Relaxed structures from a DFT study of these cases:
- N on O's site with added H near the interface of amorphous Al2O3 on bixbyite In2O3(001)
- N on O's site near the interface of amorphous Al2O3 on bixbyite In2O3(001)

They can include metastable forms and reference structures, such as a clean host or a free molecule. Learned potentials proposed many of the starting structures, and made any amorphous part.

A periodic cell (Al44HIn48NO137, charge +3, net moment 1 μB), relaxed in HSE06:
231
Lattice="10.1571 0 0 0 10.1571 0 0 0 26.5713" pbc="T T T"
O 9.601 3.163 0
O 6.512 3.936 0.206
O 1.975 4.511 0.215
O 3.873 9.424 0.338
In 0.09 4.953 0.946
In 2.679 7.714 0.864
In 0.216 9.779 1.029
In 7.894 2.643 1.117
In 5.28 5.364 1.146
In 7.586 7.708 1.085
In 5.285 0.531 1.22
In 2.723 2.78 1.173
O 9.321 1.185 2.095
O 1.166 6.363 2.13
O 6.311 9.059 2.105
O 4.189 4.018 2.294
O 3.974 6.744 2.274
O 9.056 8.614 2.442
O 1.71 9.1 2.389
O 3.669 1.3 2.538
O 8.804 4.097 2.473
O 6.752 6.288 2.462
O 6.507 1.685 2.635
O 1.439 3.545 2.691
In 7.824 0.075 3.269
In 2.627 5.199 3.26
In 10.001 2.62 3.598
In 0.474 7.725 3.569
In 5.493 7.727 3.555
In 4.924 2.626 3.721
In 2.66 0.076 3.914
In 7.805 5.208 3.945
O 4.009 8.652 4.735
O 8.746 1.24 4.843
O 1.336 1.618 4.816
O 6.458 3.685 4.777
O 9.081 6.797 4.755
O 6.786 9.185 4.829
O 1.73 6.286 4.872
O 3.667 4.066 5.041
O 4.115 1.257 5.247
O 6.327 6.466 5.16
O 1.246 9.028 5.192
O 9.233 3.994 5.282
In 7.75 2.647 6.128
In 5.253 4.975 6.09
In 7.733 7.786 6.145
In 5.232 9.906 6.146
In 0.107 0.412 6.154
In 2.694 2.532 6.166
In 0.095 5.694 6.157
In 2.684 7.697 6.155
H 0.294 3.468 6.405
O 0.972 3.821 7.027
O 6.33 1.353 7.16
O 4.096 6.318 7.249
O 9.161 9.08 7.17
O 6.661 4.168 7.512
O 8.685 6.363 7.535
O 3.616 9.11 7.511
O 1.586 1.199 7.561
O 9.031 1.716 7.647
O 6.39 8.748 7.597
O 1.313 6.717 7.653
N 3.513 3.345 8.104
In 7.728 0.124 8.395
In 2.666 5.367 8.602
In 4.874 7.827 8.748
In 0.402 2.63 8.827
In 5.86 2.699 8.758
In 9.907 7.774 8.759
In 2.539 0.05 8.985
O 3.741 2.462 9.119
In 7.735 5.289 9.089
O 9.037 3.654 9.87
O 6.394 6.86 9.855
O 1.291 8.728 9.876
O 8.715 9.243 9.934
O 6.647 1.225 9.983
O 1.557 4.188 9.96
O 3.635 6.551 10.015
O 1.37 1.376 10.337
O 6.368 4.09 10.302
O 9.154 6.451 10.316
O 4.042 9.413 10.261
In 5.256 5.665 11.329
In 7.73 7.807 11.317
In 0.121 10.027 11.319
In 2.592 2.8 11.385
In 7.779 2.754 11.35
In 0.08 4.957 11.356
In 2.684 7.924 11.371
In 5.216 0.489 11.486
O 4.089 4.101 12.11
O 9.19 1.41 12.348
O 6.305 9.118 12.274
O 1.22 6.509 12.382
O 6.428 1.837 12.65
O 6.803 6.379 12.625
O 9.101 8.797 12.626
O 1.7 9.3 12.616
O 3.635 1.395 12.699
O 8.733 4.164 12.668
O 4.03 6.931 12.701
O 1.317 3.748 12.756
In 2.711 5.359 13.439
In 7.717 0.14 13.47
In 0.379 7.807 13.85
In 4.928 2.791 13.866
In 9.977 2.799 13.961
In 5.502 7.762 14.007
In 7.866 5.349 14.215
In 2.504 0.156 14.31
O 3.795 4.252 14.787
O 8.916 7.017 14.893
O 6.987 8.979 14.892
O 4.155 9.153 14.915
O 1.06 1.566 15.099
O 6.715 3.61 15.077
O 8.665 1.178 15.179
O 5.791 1.297 15.162
O 6.072 6.141 15.279
O 2.213 6.348 15.318
O 0.99 9.139 15.285
O 9.342 4.208 15.373
Al 7.238 2.041 15.792
Al 8.016 8.116 15.969
Al 4.762 0.209 16.058
Al 10.112 0.254 16.097
O 3.319 1.216 16.23
Al 6.057 4.74 16.309
Al 3.126 4.907 16.32
O 1.623 3.931 16.456
Al 1.906 2.15 16.77
Al 0.046 4.752 16.801
Al 1.777 7.133 16.861
O 9.14 9.099 16.927
O 4.65 4.059 17.134
O 0.164 6.475 17.264
O 7.061 7.611 17.345
O 7.503 4.872 17.406
O 0.625 1.116 17.545
O 7.314 2.1 17.542
O 5.63 9.971 17.504
O 3.041 6.114 17.687
O 1.474 8.516 17.948
Al 9.852 8.159 18.341
O 9.794 3.94 18.403
Al 7.504 6.314 18.414
O 2.436 2.823 18.515
Al 8.028 3.46 18.471
Al 5.883 8.411 18.476
Al 4.163 3.224 18.622
Al 6.516 0.863 18.703
O 4.192 8.175 18.907
Al 0.751 0.728 19.292
O 5.986 6.501 19.251
Al 2.599 8.75 19.286
O 4.997 1.804 19.369
Al 3.809 6.392 19.363
O 8.809 6.986 19.429
Al 1.121 3.587 19.5
O 6.843 9.43 19.546
O 9.761 9.529 19.609
O 6.908 3.92 19.719
O 4.241 4.569 19.733
O 2.444 0.27 19.756
O 7.711 1.47 19.997
O 2.207 7.26 20.119
O 0.297 2.18 20.226
O 1.852 4.724 20.641
Al 5.929 5.282 20.621
Al 8.235 9.874 20.643
Al 3.951 1.005 20.777
Al 6.522 2.567 20.93
O 4.397 6.351 21.201
Al 8.526 6.833 21.241
O 3.109 2.421 21.535
Al 3.654 4.204 21.519
Al 1.577 6.314 21.453
O 5.57 1.214 21.728
Al 9.351 2.287 21.668
O 7.287 5.719 21.693
O 5.47 3.929 21.804
O 7.867 8.414 21.778
O 3.747 9.486 21.768
O 10.025 6.173 21.95
O 9.17 0.544 22.025
O 7.814 2.978 22.091
Al 4.019 7.728 22.22
O 0.248 3.399 22.595
O 2.384 7.291 22.751
Al 1.926 2.8 22.94
O 1.486 0.937 22.957
Al 6.934 4.22 23.084
O 2.842 4.447 23.099
Al 2.939 10.144 23.188
Al 6.936 8.32 23.33
Al 0.007 0.043 23.395
Al 9.974 4.986 23.363
Al 5.722 1.183 23.477
O 5.229 7.746 23.52
O 0.138 8.534 23.927
O 6.891 10.024 23.985
O 4.101 0.911 24.123
O 8.442 4.704 24.12
O 6.179 2.716 24.175
O 6.119 5.374 24.163
O 7.964 7.403 24.403
O 0.905 5.835 24.505
Al 1.77 7.628 24.465
O 2.529 9.28 24.614
O 1.718 2.998 24.714
O 9.492 1.002 24.788
Al 4.872 6.373 24.895
Al 2.437 4.765 25.034
Al 7.515 5.831 25.194
Al 7.921 0.322 25.373
O 3.166 6.778 25.364
Al 9.47 7.77 25.367
Al 0.469 2.166 25.602
Al 5.333 3.215 25.628
O 4.231 4.607 25.597
Al 3.223 0.413 25.733
O 6.079 6.729 26.276
O 0.892 8.033 26.309
O 8.625 9.12 26.305
O 4.234 1.953 26.442
O 6.952 1.128 26.535
O 8.815 6.323 26.491
O 1.585 1.078 26.566

A periodic cell (Al44HIn48NO137, charge +2), relaxed in HSE06:
231
Lattice="10.1571 0 0 0 10.1571 0 0 0 26.5713" pbc="T T T"
O 9.601 3.167 0.042
O 6.522 3.94 0.218
O 1.982 4.513 0.212
O 3.874 9.421 0.347
In 2.672 7.721 0.898
In 0.112 4.947 0.986
In 0.226 9.757 1.046
In 5.256 5.369 1.131
In 7.584 7.717 1.079
In 5.278 0.536 1.243
In 7.886 2.642 1.152
In 2.747 2.789 1.184
O 9.318 1.157 2.079
O 6.313 9.063 2.106
O 1.183 6.361 2.151
O 4.204 4.018 2.314
O 3.978 6.745 2.279
O 6.732 6.303 2.429
O 1.715 9.105 2.411
O 9.06 8.582 2.468
O 3.673 1.306 2.552
O 8.823 4.071 2.555
O 6.507 1.681 2.654
O 1.442 3.558 2.674
In 7.825 0.055 3.291
In 2.653 5.189 3.308
In 10.06 2.535 3.572
In 0.488 7.704 3.614
In 5.486 7.742 3.572
In 4.929 2.624 3.772
In 7.764 5.26 3.9
In 2.666 0.101 3.966
O 4.008 8.659 4.748
O 8.765 1.222 4.825
O 6.56 3.691 4.762
O 9.117 6.667 4.79
O 6.797 9.151 4.834
O 1.373 1.641 4.853
O 1.769 6.297 4.886
O 3.739 4.048 5.065
O 6.342 6.46 5.141
O 1.241 9.026 5.196
O 4.117 1.265 5.276
O 9.46 3.814 5.412
H 10.144 3.442 6.011
In 5.318 4.959 6.133
In 0.123 0.416 6.185
In 7.737 2.586 6.159
In 2.698 7.714 6.207
In 7.756 7.757 6.176
In 5.233 9.896 6.179
In 2.727 2.577 6.328
In 0.207 5.679 6.27
O 6.35 1.312 7.149
O 1.197 3.992 7.18
O 4.112 6.28 7.235
O 9.158 9.075 7.169
O 6.785 4.156 7.471
O 8.732 6.359 7.546
O 3.629 9.131 7.535
O 1.57 1.186 7.566
O 9.049 1.71 7.631
O 6.391 8.708 7.6
O 1.37 6.8 7.687
N 3.758 3.197 8.231
In 7.721 0.127 8.405
In 2.683 5.176 8.524
In 5.752 2.743 8.72
In 0.434 2.684 8.783
In 4.845 7.79 8.757
In 9.943 7.791 8.781
In 2.582 0.142 9.042
In 7.762 5.277 9.093
O 3.619 2.165 9.377
O 6.399 6.85 9.845
O 6.641 1.266 9.94
O 9.052 3.66 9.862
O 1.303 8.764 9.897
O 8.701 9.235 9.936
O 1.573 4.184 10.018
O 3.615 6.473 9.975
O 6.382 4.095 10.289
O 9.166 6.455 10.324
O 4.044 9.348 10.288
O 1.236 1.375 10.361
In 7.773 2.746 11.312
In 2.603 2.761 11.329
In 5.242 5.641 11.292
In 7.726 7.799 11.308
In 2.671 7.88 11.328
In 0.104 10.024 11.324
In 5.217 0.504 11.425
In 0.09 4.932 11.35
O 4.104 4.073 12.125
O 6.304 9.13 12.255
O 9.155 1.401 12.374
O 1.222 6.478 12.364
O 6.414 1.838 12.624
O 6.794 6.372 12.614
O 9.098 8.789 12.639
O 1.683 9.249 12.649
O 3.632 1.36 12.708
O 8.738 4.149 12.662
O 4.025 6.917 12.679
O 1.339 3.699 12.774
In 2.719 5.318 13.403
In 7.696 0.146 13.46
In 4.921 2.79 13.834
In 0.398 7.783 13.828
In 9.984 2.77 13.95
In 5.508 7.754 13.963
In 7.875 5.34 14.192
In 2.535 0.117 14.284
O 3.843 4.29 14.797
O 8.922 7.011 14.882
O 6.977 8.977 14.88
O 4.169 9.132 14.938
O 1.062 1.474 15.085
O 6.724 3.609 15.071
O 8.677 1.159 15.193
O 5.804 1.302 15.153
O 6.101 6.163 15.271
O 2.166 6.325 15.262
O 9.359 4.196 15.37
O 1.093 8.988 15.398
Al 7.254 2.042 15.785
Al 8.006 8.105 15.947
Al 4.778 0.214 16.047
Al 10.149 0.209 16.101
O 3.337 1.22 16.236
Al 6.032 4.746 16.271
Al 3.106 4.959 16.298
O 1.638 3.922 16.444
Al 1.741 7.286 16.721
Al 1.918 2.14 16.761
Al 0.076 4.785 16.773
O 9.139 9.086 16.912
O 4.638 4.092 17.141
O 0.177 6.516 17.239
O 7.053 7.635 17.344
O 7.481 4.89 17.386
O 0.633 1.112 17.54
O 7.323 2.112 17.544
O 5.635 9.994 17.507
O 3.034 6.213 17.617
O 1.454 8.555 17.978
Al 9.85 8.145 18.334
Al 8.026 3.499 18.437
O 9.798 3.972 18.385
Al 7.481 6.325 18.396
O 2.432 2.822 18.517
Al 5.878 8.435 18.469
Al 4.157 3.236 18.607
Al 6.525 0.879 18.703
O 4.194 8.208 18.924
O 5.967 6.509 19.239
Al 0.744 0.72 19.283
Al 3.801 6.412 19.316
Al 2.593 8.759 19.292
O 5.002 1.827 19.379
O 8.793 6.978 19.42
Al 1.11 3.591 19.485
O 6.837 9.439 19.551
O 9.745 9.528 19.61
O 6.912 3.93 19.709
O 4.22 4.586 19.717
O 2.438 0.279 19.774
O 7.707 1.468 20.016
O 2.208 7.259 20.113
O 0.284 2.182 20.209
O 1.838 4.722 20.641
Al 5.914 5.291 20.607
Al 8.231 9.877 20.644
Al 3.942 1.016 20.778
Al 6.51 2.575 20.919
O 4.388 6.352 21.196
Al 8.516 6.833 21.23
Al 1.571 6.318 21.442
O 3.101 2.431 21.54
Al 3.639 4.22 21.508
Al 9.334 2.29 21.649
O 5.561 1.221 21.734
O 7.274 5.725 21.689
O 5.457 3.936 21.79
O 7.865 8.415 21.78
O 3.745 9.492 21.776
O 10.018 6.179 21.944
O 9.168 0.55 22.032
O 7.803 2.986 22.085
Al 4.014 7.731 22.211
O 0.237 3.401 22.583
O 2.376 7.298 22.744
Al 1.914 2.808 22.94
O 1.488 0.943 22.973
Al 6.928 4.23 23.072
O 2.836 4.455 23.101
Al 2.94 10.148 23.195
Al 6.938 8.321 23.333
Al 0.003 0.057 23.406
Al 9.97 4.989 23.357
Al 5.722 1.186 23.48
O 5.228 7.749 23.514
O 0.138 8.548 23.94
O 6.892 10.026 23.995
O 4.102 0.911 24.134
O 8.439 4.706 24.116
O 6.179 2.72 24.176
O 6.118 5.375 24.162
O 7.966 7.401 24.407
O 0.892 5.848 24.502
Al 1.771 7.629 24.462
O 2.537 9.275 24.619
O 1.695 3.016 24.714
O 9.488 1.015 24.803
Al 4.873 6.38 24.887
Al 2.438 4.779 25.036
Al 7.516 5.827 25.199
O 3.162 6.761 25.348
Al 7.921 0.327 25.387
Al 9.476 7.762 25.372
Al 0.468 2.176 25.625
Al 5.346 3.211 25.638
O 4.24 4.602 25.61
Al 3.224 0.41 25.743
O 6.075 6.733 26.267
O 0.897 8.029 26.32
O 8.629 9.118 26.311
O 4.242 1.952 26.45
O 6.95 1.135 26.547
O 8.817 6.317 26.5
O 1.591 1.08 26.568

A periodic cell (Al44HIn48NO137, charge +1, net moment 1 μB), relaxed in HSE06:
231
Lattice="10.1571 0 0 0 10.1571 0 0 0 26.5713" pbc="T T T"
O 6.498 3.955 0.194
O 1.951 4.5 0.191
O 3.866 9.435 0.339
In 2.667 7.727 0.897
In 0.095 4.943 1
In 7.881 2.656 1.131
In 7.597 7.722 1.116
In 0.212 9.8 1.055
In 5.275 0.539 1.237
In 2.716 2.796 1.185
In 5.305 5.391 1.184
O 9.316 1.207 2.103
O 1.187 6.391 2.13
O 6.313 9.071 2.116
O 4.185 4.024 2.255
O 3.989 6.761 2.289
O 1.714 9.129 2.402
O 3.655 1.322 2.531
O 8.781 4.114 2.475
O 6.766 6.305 2.481
O 9.067 8.635 2.452
O 6.498 1.696 2.629
O 1.402 3.592 2.672
In 7.826 0.098 3.307
In 2.646 5.216 3.297
In 9.993 2.644 3.642
In 0.489 7.746 3.603
In 5.51 7.741 3.609
In 4.918 2.654 3.732
In 2.667 0.116 3.954
In 7.799 5.213 3.994
O 4.011 8.682 4.741
O 1.354 1.675 4.848
O 6.453 3.68 4.784
O 9.089 6.819 4.761
O 6.786 9.183 4.838
O 8.752 1.261 4.857
O 1.731 6.336 4.875
O 3.681 4.12 4.959
O 4.116 1.282 5.233
O 6.342 6.45 5.184
O 1.261 9.073 5.203
O 9.216 4.018 5.267
In 0.146 0.453 6.209
In 2.736 2.591 6.222
In 7.732 2.666 6.194
In 5.26 4.948 6.163
In 0.107 5.705 6.174
In 2.696 7.745 6.2
In 7.741 7.795 6.186
In 5.234 9.936 6.188
H 0.272 3.454 6.418
O 0.948 3.836 7.015
O 6.323 1.352 7.168
O 4.137 6.413 7.206
O 9.19 9.092 7.176
O 6.732 4.139 7.52
O 8.712 6.373 7.539
O 3.639 9.171 7.535
O 1.675 1.237 7.607
O 9.09 1.714 7.619
O 6.411 8.753 7.614
O 1.349 6.707 7.655
N 3.823 3.583 7.809
In 7.741 0.164 8.404
In 2.73 5.298 8.535
In 0.441 2.609 8.842
In 5.565 2.704 8.785
In 4.882 7.814 8.769
In 9.944 7.775 8.774
In 2.673 0.143 9.111
In 7.746 5.25 9.079
O 6.419 6.833 9.839
O 6.775 1.298 9.926
O 3.986 1.728 9.937
O 9.082 3.66 9.868
O 1.641 4.116 9.917
O 1.327 8.739 9.88
O 8.723 9.216 9.927
O 3.654 6.433 10.004
O 6.363 4.082 10.294
O 9.179 6.43 10.311
O 4.086 9.167 10.315
O 1.248 1.344 10.384
In 5.184 0.548 11.335
In 7.767 2.729 11.292
In 0.118 4.894 11.307
In 5.264 5.623 11.309
In 7.722 7.803 11.288
In 2.687 7.851 11.336
In 0.106 9.988 11.321
In 2.671 2.691 11.352
O 4.113 4.063 12.155
O 6.289 9.158 12.218
O 1.231 6.443 12.344
O 9.163 1.383 12.37
O 6.401 1.835 12.618
O 8.749 4.136 12.647
O 6.806 6.381 12.612
O 9.093 8.769 12.638
O 1.346 3.671 12.727
O 4.031 6.892 12.701
O 1.678 9.212 12.659
O 3.611 1.335 12.847
In 7.668 0.152 13.427
In 2.725 5.291 13.395
In 0.399 7.756 13.812
In 9.986 2.75 13.925
In 4.916 2.763 13.852
In 5.509 7.764 13.948
In 7.881 5.327 14.174
In 2.544 0.097 14.29
O 3.852 4.296 14.814
O 8.927 6.995 14.88
O 6.984 8.971 14.86
O 4.162 9.099 14.983
O 1.058 1.453 15.089
O 6.726 3.597 15.073
O 8.674 1.146 15.187
O 5.803 1.287 15.178
O 2.131 6.309 15.247
O 6.117 6.164 15.259
O 9.368 4.183 15.354
O 1.1 8.948 15.416
Al 7.258 2.03 15.785
Al 8 8.093 15.933
Al 4.769 0.203 16.064
Al 10.14 0.201 16.094
O 3.333 1.21 16.272
Al 6.019 4.744 16.251
Al 3.091 4.968 16.295
O 1.635 3.915 16.445
Al 1.716 7.32 16.682
Al 1.908 2.13 16.759
Al 0.075 4.789 16.756
O 9.132 9.077 16.904
O 4.634 4.1 17.145
O 0.168 6.519 17.233
O 7.049 7.638 17.339
O 7.469 4.889 17.377
O 0.619 1.106 17.538
O 7.326 2.103 17.547
O 5.631 9.986 17.521
O 3.018 6.23 17.601
O 1.441 8.556 17.985
Al 9.841 8.137 18.329
Al 8.015 3.505 18.424
O 9.786 3.974 18.37
Al 7.477 6.324 18.385
O 2.421 2.816 18.517
Al 5.871 8.425 18.476
Al 4.145 3.233 18.597
Al 6.521 0.874 18.706
O 4.183 8.203 18.93
O 5.971 6.517 19.24
Al 0.731 0.714 19.278
Al 3.77 6.411 19.308
Al 2.58 8.755 19.295
O 4.996 1.83 19.377
O 8.786 6.973 19.418
Al 1.093 3.588 19.468
O 6.829 9.434 19.558
O 9.73 9.524 19.608
O 6.905 3.929 19.703
O 4.208 4.59 19.704
O 2.425 0.277 19.773
O 7.697 1.464 20.026
O 2.194 7.258 20.122
O 0.267 2.18 20.198
O 1.821 4.725 20.611
Al 5.904 5.296 20.6
Al 8.221 9.87 20.647
Al 3.931 1.015 20.772
Al 6.492 2.578 20.914
O 4.373 6.353 21.189
Al 8.51 6.829 21.228
O 3.089 2.435 21.523
Al 3.624 4.222 21.486
Al 1.572 6.305 21.457
Al 9.306 2.287 21.632
O 5.545 1.226 21.731
O 7.265 5.722 21.683
O 5.44 3.942 21.78
O 7.856 8.409 21.782
O 3.735 9.492 21.77
O 10.011 6.176 21.942
O 9.155 0.548 22.027
O 7.781 2.987 22.085
Al 4.004 7.731 22.211
O 0.21 3.399 22.565
O 2.368 7.306 22.753
O 1.476 0.941 22.946
Al 1.89 2.811 22.907
Al 6.915 4.237 23.074
O 2.784 4.476 23.053
Al 2.93 10.152 23.189
Al 6.923 8.323 23.335
Al 10.153 0.057 23.398
Al 9.958 4.988 23.354
Al 5.712 1.194 23.476
O 5.215 7.754 23.512
O 0.123 8.549 23.933
O 6.882 10.034 23.985
O 4.093 0.916 24.123
O 8.427 4.716 24.113
O 6.159 2.733 24.168
O 6.114 5.394 24.155
O 7.952 7.413 24.412
O 0.888 5.844 24.494
Al 1.759 7.642 24.476
O 2.515 9.296 24.617
O 1.687 3.011 24.681
O 9.48 1.017 24.787
Al 4.85 6.363 24.903
Al 2.409 4.77 25.02
Al 7.503 5.838 25.205
Al 7.912 0.334 25.379
O 3.151 6.79 25.369
Al 9.46 7.782 25.381
O 4.202 4.604 25.535
Al 0.457 2.186 25.605
Al 5.313 3.226 25.627
Al 3.215 0.426 25.739
O 6.063 6.729 26.279
O 0.886 8.047 26.31
O 8.616 9.136 26.312
O 4.222 1.962 26.438
O 6.937 1.148 26.529
O 8.807 6.335 26.501
O 1.576 1.096 26.558
O 9.581 3.178 26.569

A periodic cell (Al44HIn48NO137, charge +1, net moment 1 μB), relaxed in HSE06:
231
Lattice="10.1571 0 0 0 10.1571 0 0 0 26.5713" pbc="T T T"
O 9.59 3.174 0.039
O 6.526 3.963 0.19
O 1.963 4.514 0.197
O 3.868 9.426 0.342
In 2.662 7.729 0.907
In 0.109 4.94 1.017
In 7.874 2.652 1.149
In 5.266 5.387 1.139
In 7.586 7.722 1.099
In 0.216 9.77 1.053
In 5.271 0.539 1.244
In 2.734 2.8 1.178
O 9.307 1.171 2.081
O 1.184 6.382 2.145
O 6.31 9.07 2.114
O 4.199 4.018 2.254
O 3.979 6.758 2.282
O 6.733 6.309 2.445
O 1.711 9.121 2.409
O 3.661 1.322 2.532
O 9.06 8.6 2.47
O 6.502 1.693 2.639
O 8.793 4.085 2.555
O 1.41 3.585 2.659
In 7.819 0.07 3.312
In 2.657 5.211 3.306
In 10.029 2.557 3.588
In 0.487 7.724 3.626
In 5.492 7.744 3.602
In 4.93 2.655 3.748
In 7.745 5.254 3.942
In 2.671 0.126 3.963
O 4.007 8.697 4.733
O 8.754 1.237 4.84
O 1.362 1.669 4.841
O 6.534 3.685 4.782
O 9.102 6.695 4.784
O 6.787 9.155 4.84
O 3.724 4.126 4.941
O 1.752 6.342 4.88
O 4.117 1.303 5.245
O 6.331 6.442 5.167
O 1.248 9.07 5.195
O 9.412 3.84 5.399
H 10.093 3.501 6.029
In 0.154 0.452 6.222
In 7.705 2.597 6.21
In 2.706 2.654 6.239
In 5.275 4.938 6.19
In 2.704 7.766 6.208
In 7.744 7.766 6.198
In 5.225 9.93 6.194
In 0.193 5.712 6.262
O 1.142 4.003 7.145
O 6.322 1.317 7.182
O 4.129 6.405 7.187
O 9.179 9.084 7.166
O 6.769 4.122 7.511
O 8.729 6.362 7.547
O 3.644 9.183 7.536
O 1.684 1.248 7.59
O 9.095 1.705 7.612
O 6.406 8.725 7.609
O 1.37 6.823 7.677
N 3.909 3.575 7.807
In 7.741 0.142 8.411
In 2.675 5.241 8.479
In 0.469 2.681 8.78
In 5.581 2.692 8.813
In 4.863 7.789 8.767
In 9.945 7.792 8.793
In 2.67 0.158 9.115
In 7.76 5.243 9.09
O 6.418 6.823 9.836
O 6.786 1.287 9.932
O 9.094 3.664 9.863
O 1.324 8.764 9.897
O 8.719 9.213 9.932
O 3.989 1.718 9.954
O 1.665 4.126 9.98
O 3.631 6.406 9.972
O 6.379 4.076 10.302
O 9.186 6.433 10.321
O 4.085 9.155 10.31
O 1.237 1.367 10.356
In 5.18 0.535 11.342
In 7.785 2.723 11.293
In 0.129 4.891 11.318
In 5.251 5.616 11.292
In 2.683 7.835 11.319
In 7.721 7.795 11.293
In 0.116 10.008 11.319
In 2.664 2.691 11.358
O 4.123 4.055 12.165
O 6.289 9.15 12.222
O 9.173 1.385 12.38
O 1.234 6.442 12.352
O 6.41 1.827 12.616
O 6.802 6.373 12.609
O 9.095 8.777 12.633
O 8.759 4.133 12.652
O 4.031 6.888 12.69
O 1.683 9.211 12.658
O 1.358 3.668 12.76
O 3.615 1.331 12.854
In 7.672 0.15 13.427
In 2.734 5.288 13.402
In 4.925 2.765 13.845
In 0.4 7.764 13.804
In 9.993 2.75 13.938
In 5.511 7.76 13.941
In 7.886 5.327 14.171
In 2.549 0.091 14.288
O 3.879 4.308 14.824
O 8.933 6.996 14.879
O 6.985 8.971 14.86
O 4.168 9.096 14.986
O 1.065 1.445 15.098
O 6.734 3.597 15.071
O 8.68 1.143 15.193
O 5.808 1.29 15.179
O 6.129 6.169 15.262
O 2.14 6.302 15.254
O 9.372 4.183 15.365
O 1.107 8.938 15.421
Al 7.264 2.03 15.786
Al 8 8.09 15.93
Al 4.774 0.205 16.063
Al 10.145 0.197 16.098
Al 6.015 4.742 16.242
O 3.34 1.208 16.284
Al 3.099 4.97 16.299
O 1.645 3.912 16.452
Al 1.721 7.326 16.676
Al 1.914 2.126 16.764
Al 0.086 4.79 16.76
O 9.133 9.073 16.905
O 4.641 4.099 17.155
O 0.176 6.52 17.238
O 7.048 7.64 17.34
O 7.467 4.889 17.376
O 0.622 1.104 17.544
O 5.64 9.992 17.521
O 7.334 2.103 17.55
O 3.031 6.235 17.604
O 1.444 8.559 17.985
Al 9.844 8.133 18.326
Al 8.02 3.51 18.421
O 9.793 3.977 18.377
Al 7.47 6.323 18.382
O 2.425 2.814 18.527
Al 5.875 8.435 18.47
Al 4.149 3.231 18.602
Al 6.53 0.875 18.707
O 4.192 8.211 18.935
O 5.961 6.507 19.236
Al 0.736 0.71 19.282
Al 3.794 6.413 19.303
Al 2.586 8.755 19.29
O 5.003 1.829 19.386
O 8.781 6.97 19.416
Al 1.098 3.586 19.476
O 6.834 9.432 19.559
O 9.735 9.518 19.613
O 6.911 3.925 19.707
O 4.21 4.585 19.714
O 2.43 0.274 19.779
O 7.703 1.458 20.033
O 2.204 7.255 20.115
O 0.273 2.176 20.204
O 1.825 4.718 20.632
Al 5.906 5.287 20.6
Al 8.226 9.868 20.649
Al 3.934 1.014 20.776
Al 6.497 2.572 20.915
O 4.381 6.349 21.194
Al 8.508 6.826 21.224
Al 1.567 6.312 21.443
O 3.092 2.43 21.538
Al 3.627 4.22 21.497
Al 9.314 2.284 21.635
O 5.55 1.219 21.736
O 7.265 5.72 21.686
O 5.446 3.935 21.785
O 7.86 8.406 21.785
O 3.739 9.49 21.776
O 10.009 6.176 21.939
O 9.16 0.545 22.035
O 7.788 2.984 22.086
Al 4.005 7.729 22.207
O 0.219 3.398 22.571
O 2.366 7.301 22.744
Al 1.897 2.81 22.927
O 1.479 0.942 22.967
Al 6.919 4.232 23.07
O 2.811 4.463 23.083
Al 2.932 10.149 23.193
Al 6.932 8.315 23.338
Al 10.153 0.059 23.409
Al 9.959 4.987 23.352
Al 5.715 1.186 23.48
O 5.22 7.748 23.511
O 0.125 8.549 23.941
O 6.886 10.024 23.994
O 4.096 0.909 24.13
O 8.43 4.705 24.116
O 6.168 2.722 24.171
O 6.114 5.38 24.158
O 7.957 7.396 24.413
O 0.882 5.851 24.494
Al 1.761 7.634 24.465
O 2.524 9.282 24.618
O 1.68 3.02 24.699
O 9.48 1.018 24.802
Al 4.861 6.374 24.887
Al 2.422 4.784 25.027
Al 7.506 5.82 25.211
O 3.152 6.767 25.345
Al 7.914 0.328 25.387
Al 9.465 7.762 25.378
Al 0.457 2.185 25.623
Al 5.334 3.219 25.632
O 4.223 4.604 25.581
Al 3.217 0.417 25.741
O 6.064 6.738 26.266
O 0.89 8.035 26.316
O 8.62 9.123 26.313
O 4.235 1.957 26.439
O 6.939 1.144 26.538
O 8.808 6.321 26.509
O 1.582 1.088 26.562
